Relaxed surfaces of KHg4Ga4InS6Se6 (P1)

Miller indices refer to the conventional cell with roughly a = 8.8 Å, b = 8.8 Å, c = 8.9 Å, alpha = 107.8°, beta = 106.8°, gamma = 107.8°. A slab's termination, or an adsorbate's site, needn't be the most stable one. Unless it was free, the lattice is the bulk crystal's, which may come from another functional.

A (1-10) slab (8 Ga, 8 Hg, 2 In, 2 K, 12 S and 12 Se atoms), relaxed in r2SCAN with the first 17 atoms held:
44
Lattice="8.9068 0 0 -3.6717 9.0214 0 0 0 29.3719" pbc="T T F"
Ga 7.221 3.588 12.215
Se 6.179 5.771 12.449
S 1.928 1.026 12.615
Hg -0.786 7.722 12.712
K 2.438 4.696 13.172
Se 3.518 8.097 13.842
S -0.617 3.403 14.199
Hg 0.08 0.97 14.452
S 0.229 6.839 14.92
Se 4.547 1.671 15.307
Ga 1.715 8.443 15.453
S 5.119 5.59 15.958
Hg 6.504 3.444 16.063
Hg -1.76 7.108 16.457
S 0.858 0.375 16.799
Se 1.859 4.258 17.116
In 2.818 1.786 17.219
S 6.415 2.272 7.695
Se -1.796 6.19 8.278
S 2.321 1.223 8.71
Ga -1.467 3.906 8.67
Hg 4.465 3.096 8.886
Hg -0.117 8.408 9.529
S 3.245 4.933 9.8
Se 4.371 8.819 9.976
In 5.212 6.318 10.083
Se 0.095 3.602 10.516
Ga 0.964 1.282 10.562
S 1.255 7.297 11.112
Ga 2.691 8.994 11.749
Se 5.395 2.127 11.765
Se 2.793 8.086 17.619
Ga 3.678 5.777 17.712
S 7.594 2.695 18.297
Ga 0.195 4.32 18.958
Se -0.733 6.589 19.026
Hg 5.598 3.552 19.359
Ga 1.08 8.206 19.394
Se 3.721 1.351 19.594
S 4.407 5.567 19.828
K 5.276 8.871 19.959
Se 0.824 3.535 21.108
S 2.221 8.075 21.342
Hg 1.836 5.748 21.419

A (1-10) slab (16 Ga, 16 Hg, 4 In, 4 K, 24 S and 24 Se atoms), relaxed in r2SCAN with the first 38 atoms held:
88
Lattice="9.7399 0 0 -3.0247 16.4994 0 0 0 29.8392" pbc="T T F"
Ga 3.959 0.209 12.215
Ga 7.316 8.458 12.215
Se 6.374 0.351 12.449
Se -0.009 8.601 12.449
S 3.581 6.078 12.615
S 6.939 14.327 12.615
Hg 1.066 6.067 12.712
Hg 4.423 14.316 12.712
K 6.788 4.221 13.172
K 0.406 12.471 13.172
Se -0.209 1.939 13.842
Se 3.149 10.188 13.842
S 6.742 7.538 14.199
S 0.36 15.788 14.199
Hg 4.226 7.81 14.452
Hg -2.156 16.06 14.452
S -0.134 5.459 14.92
S 3.224 13.709 14.92
Se 3.191 3.408 15.307
Se 6.548 11.658 15.307
Ga 0.792 3.478 15.453
Ga 4.149 11.728 15.453
S 6.606 1.401 15.958
S 0.223 9.651 15.958
Hg 4.096 0.928 16.063
Hg 7.453 9.177 16.063
Hg 0.864 7.201 16.457
Hg 4.222 15.45 16.457
S 3.382 7.314 16.799
S 6.739 15.564 16.799
Se 6.6 4.923 17.116
Se 0.218 13.173 17.116
In 3.949 4.966 17.219
In 7.307 13.216 17.219
Se 0.023 2.621 17.654
Ga 7.267 2.653 17.721
Ga 0.884 10.903 17.721
Se 3.38 10.871 17.654
S 3.017 1.544 7.664
Se -0.065 7.789 8.219
Se 3.312 16.026 8.195
Ga 1.023 16.479 8.699
S 3.462 5.642 8.797
Ga 7.466 8.744 8.82
S 6.779 13.738 8.831
Hg 4.376 3.119 8.999
Hg 7.56 11.289 9.283
Hg 1.055 5.646 9.384
Hg 4.358 13.89 9.386
S 6.633 3.472 9.815
S 0.248 11.696 9.81
Se 0.103 0.87 9.956
Se 3.502 9.167 9.972
In 7.225 1.168 10.124
In 0.86 9.401 10.092
Se 6.637 6.955 10.412
Se 0.23 15.072 10.48
Ga 4.159 6.883 10.571
Ga -2.279 15.098 10.553
S -0.111 4.364 11.13
S 3.213 12.638 11.158
Ga 0.921 2.403 11.726
Ga 4.251 10.677 11.735
Se 3.286 2.449 11.769
Se 6.619 10.746 11.916
S 3.136 0.255 18.288
S 6.324 8.46 18.298
Ga 0.985 14.756 18.733
Ga 7.249 6.424 18.953
Se -0.048 6.489 19.006
Se 3.374 14.695 19.075
Ga 0.848 4.214 19.393
Hg -1.78 9.816 19.37
Ga 4.199 12.397 19.4
Se 3.204 4.372 19.59
Se 6.585 12.525 19.59
S 6.947 2.039 19.858
S 0.44 10.449 19.891
K 0.169 0.297 20.042
K 3.12 8.08 19.963
Hg 4.76 1.136 20.182
Se -0.133 14.451 21.019
Se 6.295 6.167 21.108
S 0.326 3.3 21.404
Hg 8.01 4.44 21.443
S 3.644 11.468 21.397
Hg 1.692 12.768 21.443
S 0.386 16.401 21.926

A (01-1) slab (8 Ga, 8 Hg, 2 In, 2 K, 12 S and 12 Se atoms), relaxed in r2SCAN with the first 17 atoms held:
44
Lattice="8.8168 0 0 -3.5745 9.0603 0 0 0 29.8659" pbc="T T F"
Se 1.853 0.85 12.208
Ga -0.954 7.635 12.244
K 2.424 4.871 13.071
S 3.372 8.274 13.289
Hg -0.194 0.948 14.048
S -0.79 3.42 13.979
S -0.204 6.922 14.255
Hg 1.422 8.795 14.904
S 4 2.045 14.961
S 4.792 5.755 15.454
Hg 6.044 3.545 15.566
Hg -2.027 7.308 15.963
S 0.758 0.635 16.427
Ga 2.517 2.039 16.649
Se 1.532 4.334 16.654
Ga 3.395 5.822 17.231
Se 2.764 8.169 17.24
S -2.238 6.339 7.643
S 2.404 0.92 8.384
Hg 3.364 3.028 8.912
Hg -0.465 7.259 8.877
S 3.304 5.329 9.371
Ga 5.19 6.477 9.36
Se 4.205 8.806 9.448
Ga 0.826 1.216 9.995
Se 0.287 3.534 10.067
Se 1.025 7.231 10.908
Ga 6.199 0.029 11.277
Se 5.111 2.123 11.351
In 7.125 3.662 11.622
Se 6.064 6.1 11.69
Se 6.992 2.809 18.143
Ga -0.106 4.494 18.449
Se -1.027 6.698 18.667
Se 3.294 1.662 18.97
In 0.945 8.401 19.019
Se 4.254 5.521 19.435
K 5.066 8.913 19.441
Ga 5.044 3.282 19.575
S 0.931 3.812 20.543
Hg 1.798 6.004 21.042
S 1.998 8.323 21.272
Hg -1.228 3.528 21.463
S 5.389 2.944 21.808

A (110) slab (12 Ga, 12 Hg, 3 In, 3 K, 18 S and 18 Se atoms), relaxed in r2SCAN with the first 24 atoms held:
66
Lattice="8.9068 0 0 0.1974 14.2792 0 0 0 28.8415" pbc="T T F"
S 1.185 1.63 12.04
Se 0.146 5.7 12.291
In 6.49 11.07 12.58
Se 8.219 9.158 12.698
Ga 4.666 4.433 13.146
Se 7.332 13.44 13.111
S 6.074 2.67 13.288
S 5.599 6.467 13.346
Hg 3.751 8.304 13.399
S 4.529 10.652 13.991
K 3.591 14.165 14.185
Ga 1.075 5.58 14.501
Se 2.814 3.829 14.62
Ga 0.151 9.307 14.946
Se 1.955 7.696 15.294
Se 1.236 11.508 15.333
Ga 8.374 13.209 15.294
Hg 7.459 2.778 15.434
S 0.338 0.914 15.477
Hg 6.558 6.566 15.671
S 8.516 4.972 16.112
Hg 5.583 10.312 16.281
S 7.573 8.775 16.551
Se 6.534 12.845 16.801
Se 4.562 13.516 7.622
Se 2.178 1.846 8.215
Hg 6.03 0.899 8.633
In 0.409 3.567 8.598
Se 0.81 6.067 8.649
S 8.632 9.549 8.613
S 8.419 13.467 8.792
Ga 7.652 11.446 9.056
S 6.988 3.134 9.237
Ga 4.061 12.924 9.857
K 6.699 7.307 10.129
Se 5.578 10.928 10.14
Hg 1.48 9.868 10.294
Ga 2.82 2.041 10.489
Ga 1.979 6.034 10.727
Se 3.771 4.342 10.866
S 3.102 7.996 10.93
Hg 0.496 13.749 11.072
Se 4.545 0.542 11.194
S 2.409 12.021 11.176
Hg 8.029 3.103 11.66
In 3.715 3.943 17.06
Se 5.466 2.046 17.291
Se 4.593 6.307 17.683
Ga 2.05 11.585 17.675
S 2.928 13.693 17.707
S 3.558 9.831 17.843
Hg 0.618 1.133 17.914
S 1.677 3.603 18.529
K 0.836 7.715 18.632
Ga 7.607 12.562 18.997
Ga 6.117 5.976 19.45
Se 0.503 11.081 19.379
Hg 5.396 9.577 19.507
Hg 4.395 13.28 19.528
Ga 6.284 2.104 19.581
Se 8.092 0.496 19.935
Hg 3.051 2.482 20.046
Se 7.118 4.165 20.441
S 6.811 7.828 20.389
S 6.047 11.878 20.557
S 4.722 1.252 21.09

A (10-1) slab (8 Ga, 8 Hg, 2 In, 2 K, 12 S and 12 Se atoms), relaxed in r2SCAN with the first 17 atoms held:
44
Lattice="8.8672 0 0 3.4564 9.106 0 0 0 29.5117" pbc="T T F"
Ga 6.14 7.219 12.31
S 4.309 8.528 12.526
Se 5.162 5.007 12.552
Hg 1.671 1.802 12.889
Hg 9.827 5.668 13.383
S 8.713 3.398 13.654
Ga 5.244 0.456 13.995
Se 7.763 7.353 14.081
Se 3.675 2.194 14.627
Hg 3.335 8.137 14.885
S 2.754 5.673 15.24
S 7.001 0.793 15.377
K 6.272 4.142 16.252
Se 5.443 8.305 16.637
Ga 2.754 1.474 16.772
Se 9.714 3.02 17.152
Ga 10.562 5.368 17.214
Hg 5.06 3.244 7.892
S 4.187 5.391 7.999
S 5.597 0.961 8.162
K 8.715 0.109 9.498
Se 8.018 3.823 9.485
Se 6.97 7.608 10.022
Ga 4.448 0.829 10.098
Ga 8.695 5.926 10.153
Hg 3.56 4.675 10.285
S 2.676 2.171 10.458
S 10.607 6.481 11.039
Se 6.208 0.88 11.792
In 7.04 3.381 11.854
S 8.759 6.601 17.631
Hg 9.657 8.907 17.627
S 4.494 1.823 18.169
Se 3.551 5.334 18.848
In 4.358 7.853 19.002
Ga 8.728 2.614 19.4
S 6.946 3.919 19.556
Se 7.872 0.363 19.668
Hg 3.345 0.823 20.044
Hg 7.972 5.991 20.344
Ga 2.053 5.025 20.736
S 6.033 7.799 20.852
Se 1.574 2.757 21.155
Se 9.948 6.751 21.83
